Relaxed structures from a DFT study of atomic N adsorbed on hydroxylated monoclinic HfO2(001), with 7.6 bridging OH per nm²

They can include metastable forms and reference structures, such as a clean host or a free molecule. Learned potentials proposed many of the starting structures, and made any amorphous part.

A slab (H16Hf32NO72, net moment 1 μB), relaxed in r2SCAN+rVV10 with the first 36 atoms held:
121
Lattice="10.179 0 0 0 10.3684 0 0 0 28" pbc="T T F"
H 3.292 1.962 5
H 8.381 1.962 5.001
H 3.289 7.146 5
H 8.379 7.145 5
O 3.831 1.323 5.473
O 8.92 1.323 5.473
O 3.829 6.508 5.472
O 8.919 6.507 5.472
H 0.565 0.193 5.641
H 5.654 0.192 5.641
H 0.564 5.377 5.64
H 5.653 5.374 5.643
O 4.339 3.885 5.775
O 9.429 3.885 5.775
O 4.34 9.069 5.774
O 9.429 9.069 5.774
O 1.188 0.791 6.1
O 6.277 0.791 6.099
O 1.187 5.975 6.099
O 6.276 5.973 6.1
Hf 2.993 4.966 6.691
Hf 8.083 4.966 6.691
Hf 2.994 10.15 6.691
Hf 8.083 10.15 6.691
Hf 5.069 2.405 6.925
Hf 10.159 2.406 6.925
Hf 5.069 7.59 6.924
Hf 10.158 7.59 6.924
O 1.733 3.438 7.218
O 6.823 3.437 7.218
O 1.733 8.621 7.218
O 6.823 8.621 7.218
O 3.591 1.225 8.029
O 8.681 1.225 8.029
O 3.591 6.409 8.028
O 8.681 6.409 8.028
O 4.035 3.885 8.307
O 9.123 3.886 8.31
O 4.035 9.073 8.313
O 9.123 9.072 8.314
O 0.816 1.64 8.834
O 5.902 1.644 8.842
O 0.816 6.827 8.828
O 5.905 6.83 8.833
Hf 2.464 2.768 9.2
Hf 7.554 2.771 9.201
Hf 2.461 7.957 9.198
Hf 7.552 7.959 9.208
Hf 4.704 5.397 9.646
Hf 4.704 0.214 9.665
Hf 9.787 0.218 9.657
Hf 9.785 5.406 9.652
O 1.292 4.254 9.94
O 6.39 4.256 9.942
O 1.296 9.444 9.949
O 6.394 9.449 9.952
O 3.127 1.327 10.612
O 8.216 1.327 10.607
O 3.133 6.508 10.584
O 8.217 6.513 10.597
O 3.62 3.835 10.865
O 8.71 3.837 10.875
O 3.618 9.021 10.873
O 8.721 9.028 10.883
O 0.365 0.911 11.533
O 0.369 6.101 11.511
O 5.455 6.079 11.521
O 5.441 0.89 11.558
Hf 7.146 4.944 11.818
Hf 2.058 4.963 11.795
Hf 2.048 10.129 11.82
Hf 7.158 10.132 11.843
Hf 4.278 2.398 12.275
Hf 9.351 2.388 12.276
Hf 4.303 7.576 12.253
Hf 9.387 7.591 12.284
O 0.835 3.536 12.633
O 5.925 3.514 12.624
O 0.894 8.673 12.624
O 5.966 8.672 12.601
O 2.746 6.447 13.15
O 2.681 1.274 13.216
O 7.782 1.299 13.192
O 7.81 6.464 13.166
O 3.151 3.949 13.407
O 8.245 3.945 13.432
O 3.211 9.123 13.433
O 8.265 9.136 13.451
O 10.092 1.769 14.247
O 10.134 6.875 14.232
O 4.938 1.781 14.29
O 5.013 6.937 14.255
Hf 1.637 2.812 14.479
Hf 1.715 7.911 14.549
Hf 6.79 7.934 14.525
Hf 6.747 2.752 14.56
Hf 3.772 0.167 14.766
Hf 3.779 5.386 14.766
Hf 8.843 5.385 14.781
Hf 8.824 0.233 14.879
O 0.498 4.399 15.349
N 0.384 9.438 15.268
O 5.572 9.615 15.252
O 5.582 4.412 15.358
O 2.445 6.45 15.723
O 7.492 6.45 15.706
H 6.191 10.263 15.673
O 2.378 1.287 15.82
O 7.345 1.286 15.751
H 1.128 5.016 15.778
H 6.217 5.038 15.769
O 2.94 3.792 15.919
O 8.038 3.819 15.973
O 7.902 9.011 16.012
O 2.943 9.051 16.007
H 1.683 0.726 16.256
O 0.251 10.266 16.309
H 3.423 3.198 16.495
H 8.508 3.195 16.53
H 3.463 8.434 16.528
H 8.425 8.418 16.555

A slab (H16Hf32NO72, net moment 1 μB), relaxed in r2SCAN+rVV10 with the first 36 atoms held:
121
Lattice="10.179 0 0 0 10.3684 0 0 0 28" pbc="T T F"
H 3.292 1.962 5
H 8.381 1.962 5.001
H 3.289 7.146 5
H 8.379 7.145 5
O 3.831 1.323 5.473
O 8.92 1.323 5.473
O 3.829 6.508 5.472
O 8.919 6.507 5.472
H 0.565 0.193 5.641
H 5.654 0.192 5.641
H 0.564 5.377 5.64
H 5.653 5.374 5.643
O 4.339 3.885 5.775
O 9.429 3.885 5.775
O 4.34 9.069 5.774
O 9.429 9.069 5.774
O 1.188 0.791 6.1
O 6.277 0.791 6.099
O 1.187 5.975 6.099
O 6.276 5.973 6.1
Hf 2.993 4.966 6.691
Hf 8.083 4.966 6.691
Hf 2.994 10.15 6.691
Hf 8.083 10.15 6.691
Hf 5.069 2.405 6.925
Hf 10.159 2.406 6.925
Hf 5.069 7.59 6.924
Hf 10.158 7.59 6.924
O 1.733 3.438 7.218
O 6.823 3.437 7.218
O 1.733 8.621 7.218
O 6.823 8.621 7.218
O 3.591 1.225 8.029
O 8.681 1.225 8.029
O 3.591 6.409 8.028
O 8.681 6.409 8.028
O 4.035 3.887 8.314
O 9.122 3.888 8.314
O 4.033 9.07 8.31
O 9.123 9.07 8.309
O 0.817 1.643 8.831
O 5.906 1.64 8.829
O 0.815 6.825 8.834
O 5.908 6.823 8.832
Hf 2.462 2.772 9.203
Hf 7.549 2.774 9.203
Hf 2.462 7.954 9.2
Hf 7.554 7.954 9.203
Hf 4.696 0.22 9.652
Hf 9.79 0.217 9.651
Hf 4.705 5.401 9.658
Hf 9.787 5.402 9.659
O 1.294 4.256 9.949
O 1.297 9.44 9.943
O 6.38 9.434 9.946
O 6.387 4.256 9.96
O 3.128 1.327 10.595
O 8.218 1.327 10.591
O 3.133 6.511 10.599
O 8.215 6.51 10.615
O 3.621 3.841 10.879
O 8.711 3.843 10.879
O 3.619 9.022 10.876
O 8.71 9.019 10.868
O 0.363 0.906 11.524
O 5.458 0.917 11.515
O 0.364 6.091 11.53
O 5.461 6.099 11.534
Hf 2.055 4.945 11.822
Hf 7.151 4.949 11.841
Hf 2.047 10.127 11.818
Hf 7.148 10.142 11.801
Hf 4.286 2.395 12.271
Hf 9.381 2.406 12.271
Hf 4.276 7.578 12.265
Hf 9.371 7.575 12.281
O 0.861 3.513 12.63
O 5.946 3.514 12.629
O 0.845 8.698 12.627
O 5.92 8.725 12.638
O 2.71 1.271 13.165
O 7.808 1.282 13.157
O 2.715 6.46 13.172
O 7.783 6.473 13.226
O 3.173 3.939 13.444
O 8.278 3.938 13.445
O 3.163 9.117 13.44
O 8.246 9.144 13.41
O 5.004 1.733 14.243
O 10.095 6.929 14.247
O 10.1 1.742 14.254
O 5.022 6.915 14.263
Hf 6.78 2.731 14.519
Hf 1.682 2.752 14.544
Hf 6.729 7.995 14.511
Hf 1.678 7.94 14.553
Hf 3.744 0.209 14.784
Hf 8.854 0.201 14.773
Hf 3.743 5.392 14.796
Hf 8.871 5.395 14.836
O 5.533 4.332 15.339
O 0.5 9.584 15.338
O 5.578 9.606 15.334
O 0.491 4.351 15.357
O 7.473 1.238 15.697
O 2.409 1.293 15.719
O 2.419 6.489 15.721
H 6.215 10.245 15.731
H 1.119 10.19 15.794
H 6.133 4.83 15.92
H 1.077 4.893 15.915
N 7.407 6.483 15.915
O 8.056 8.975 15.913
O 7.959 3.797 15.96
O 2.906 3.851 16.009
O 2.933 9.032 15.996
H 3.453 3.208 16.466
H 3.448 8.39 16.488
H 8.402 3.248 16.609
H 8.491 8.407 16.56
O 8.478 6.411 16.7

A slab (H16Hf32NO72, net moment 1 μB), relaxed in r2SCAN+rVV10 with the first 36 atoms held:
121
Lattice="10.179 0 0 0 10.3684 0 0 0 28" pbc="T T F"
H 3.292 1.962 5
H 8.381 1.962 5.001
H 3.289 7.146 5
H 8.379 7.145 5
O 3.831 1.323 5.473
O 8.92 1.323 5.473
O 3.829 6.508 5.472
O 8.919 6.507 5.472
H 0.565 0.193 5.641
H 5.654 0.192 5.641
H 0.564 5.377 5.64
H 5.653 5.374 5.643
O 4.339 3.885 5.775
O 9.429 3.885 5.775
O 4.34 9.069 5.774
O 9.429 9.069 5.774
O 1.188 0.791 6.1
O 6.277 0.791 6.099
O 1.187 5.975 6.099
O 6.276 5.973 6.1
Hf 2.993 4.966 6.691
Hf 8.083 4.966 6.691
Hf 2.994 10.15 6.691
Hf 8.083 10.15 6.691
Hf 5.069 2.405 6.925
Hf 10.159 2.406 6.925
Hf 5.069 7.59 6.924
Hf 10.158 7.59 6.924
O 1.733 3.438 7.218
O 6.823 3.437 7.218
O 1.733 8.621 7.218
O 6.823 8.621 7.218
O 3.591 1.225 8.029
O 8.681 1.225 8.029
O 3.591 6.409 8.028
O 8.681 6.409 8.028
O 4.033 3.886 8.31
O 9.124 3.886 8.308
O 4.037 9.072 8.313
O 9.121 9.072 8.314
O 0.814 1.641 8.835
O 5.909 1.637 8.832
O 0.816 6.828 8.83
O 5.905 6.826 8.829
Hf 2.462 2.769 9.199
Hf 7.555 2.77 9.202
Hf 2.463 7.957 9.201
Hf 7.548 7.96 9.204
Hf 9.791 5.402 9.65
Hf 4.708 0.215 9.66
Hf 9.786 0.216 9.66
Hf 4.695 5.404 9.65
O 1.298 4.259 9.939
O 6.38 4.252 9.942
O 1.295 9.441 9.946
O 6.388 9.439 9.966
O 3.134 1.327 10.599
O 8.214 1.326 10.618
O 3.127 6.511 10.594
O 8.215 6.512 10.593
O 3.618 3.837 10.873
O 8.712 3.835 10.861
O 3.621 9.024 10.877
O 8.711 9.027 10.884
O 0.365 0.903 11.528
O 5.463 0.915 11.537
O 0.357 6.088 11.526
O 5.458 6.101 11.514
Hf 2.046 4.945 11.815
Hf 7.154 4.966 11.793
Hf 2.053 10.124 11.82
Hf 7.154 10.132 11.853
Hf 4.268 2.389 12.26
Hf 9.375 2.39 12.277
Hf 4.288 7.58 12.272
Hf 9.374 7.589 12.281
O 0.85 3.511 12.62
O 5.921 3.541 12.63
O 0.861 8.687 12.623
O 5.94 8.702 12.634
O 2.714 1.273 13.168
O 7.791 1.292 13.239
O 2.707 6.457 13.165
O 7.801 6.461 13.166
O 3.165 3.934 13.437
O 8.249 3.965 13.395
O 3.17 9.121 13.44
O 8.266 9.112 13.454
O 10.106 1.748 14.233
O 5.002 6.918 14.243
O 5.019 1.734 14.262
O 10.093 6.92 14.262
Hf 6.721 2.833 14.473
Hf 1.681 7.925 14.538
Hf 6.783 7.917 14.528
Hf 1.683 2.758 14.55
Hf 3.744 0.202 14.792
Hf 3.74 5.396 14.783
Hf 8.844 5.372 14.789
Hf 8.904 0.222 14.859
O 0.495 4.394 15.335
O 5.567 4.422 15.326
O 5.53 9.515 15.347
O 0.509 9.556 15.317
O 2.417 1.298 15.716
H 6.207 5.055 15.729
O 7.465 6.418 15.709
O 2.404 6.474 15.721
O 7.331 1.268 15.83
H 1.109 4.995 15.801
O 8.021 3.755 15.89
H 6.139 10.028 15.904
H 1.099 10.116 15.858
O 2.93 3.847 15.994
O 2.903 9.028 16.001
O 7.974 8.99 15.961
H 8.392 3.097 16.53
H 3.439 3.209 16.499
H 3.446 8.39 16.469
N 8.485 1.333 16.649
H 8.339 8.493 16.694

A slab (H16Hf32NO72, net moment 1 μB), relaxed in r2SCAN+rVV10 with the first 36 atoms held:
121
Lattice="10.179 0 0 0 10.3684 0 0 0 28" pbc="T T F"
H 3.292 1.962 5
H 8.381 1.962 5.001
H 3.289 7.146 5
H 8.379 7.145 5
O 3.831 1.323 5.473
O 8.92 1.323 5.473
O 3.829 6.508 5.472
O 8.919 6.507 5.472
H 0.565 0.193 5.641
H 5.654 0.192 5.641
H 0.564 5.377 5.64
H 5.653 5.374 5.643
O 4.339 3.885 5.775
O 9.429 3.885 5.775
O 4.34 9.069 5.774
O 9.429 9.069 5.774
O 1.188 0.791 6.1
O 6.277 0.791 6.099
O 1.187 5.975 6.099
O 6.276 5.973 6.1
Hf 2.993 4.966 6.691
Hf 8.083 4.966 6.691
Hf 2.994 10.15 6.691
Hf 8.083 10.15 6.691
Hf 5.069 2.405 6.925
Hf 10.159 2.406 6.925
Hf 5.069 7.59 6.924
Hf 10.158 7.59 6.924
O 1.733 3.438 7.218
O 6.823 3.437 7.218
O 1.733 8.621 7.218
O 6.823 8.621 7.218
O 3.591 1.225 8.029
O 8.681 1.225 8.029
O 3.591 6.409 8.028
O 8.681 6.409 8.028
O 4.034 3.887 8.312
O 9.123 3.887 8.312
O 4.035 9.071 8.311
O 9.123 9.072 8.313
O 0.814 1.645 8.838
O 5.904 1.644 8.834
O 0.814 6.829 8.835
O 5.904 6.828 8.835
Hf 2.463 2.771 9.203
Hf 7.553 2.77 9.202
Hf 2.462 7.957 9.201
Hf 7.552 7.956 9.204
Hf 4.7 0.217 9.655
Hf 9.789 0.217 9.657
Hf 4.699 5.402 9.655
Hf 9.789 5.402 9.655
O 1.298 4.259 9.944
O 6.387 4.258 9.947
O 1.299 9.446 9.945
O 6.391 9.447 9.944
O 3.129 1.326 10.599
O 8.22 1.327 10.596
O 3.13 6.512 10.596
O 8.217 6.511 10.601
O 3.623 3.838 10.877
O 8.712 3.839 10.878
O 3.622 9.023 10.873
O 8.712 9.023 10.881
O 0.359 0.899 11.542
O 5.453 0.904 11.531
O 0.359 6.083 11.532
O 5.451 6.086 11.534
Hf 2.056 4.946 11.819
Hf 7.142 4.946 11.819
Hf 2.055 10.13 11.821
Hf 7.148 10.137 11.821
Hf 4.287 2.396 12.273
Hf 9.381 2.404 12.273
Hf 4.281 7.582 12.269
Hf 9.379 7.58 12.274
O 0.866 3.508 12.624
O 5.951 3.505 12.625
O 0.866 8.676 12.612
O 5.949 8.691 12.613
O 2.712 1.278 13.174
O 7.803 1.289 13.166
O 2.709 6.46 13.168
O 7.797 6.461 13.181
O 3.177 3.943 13.44
O 8.264 3.953 13.44
O 3.174 9.127 13.434
O 8.267 9.135 13.45
O 5.006 1.748 14.265
O 10.087 1.791 14.283
O 4.988 6.938 14.268
O 10.085 6.935 14.267
Hf 1.688 2.761 14.549
Hf 6.768 2.754 14.541
Hf 1.677 7.94 14.542
Hf 6.763 7.927 14.513
Hf 3.75 0.206 14.792
Hf 8.861 0.227 14.79
Hf 3.744 5.395 14.792
Hf 8.841 5.388 14.795
O 0.487 4.409 15.335
O 5.573 4.392 15.331
O 0.53 9.612 15.27
O 5.59 9.586 15.33
O 2.417 1.3 15.723
O 7.478 1.278 15.716
O 7.457 6.447 15.741
O 2.391 6.47 15.715
H 6.214 10.239 15.717
H 1.107 5.029 15.774
H 6.192 5.005 15.78
H 1.127 10.191 15.784
O 8.018 3.835 15.996
O 2.921 3.851 16.001
O 2.932 9.022 15.989
N 8.1 8.958 16.004
H 3.447 3.204 16.477
H 8.543 3.189 16.475
H 3.44 8.386 16.496
H 8.104 7.448 17.036
O 8.51 8.352 17.118
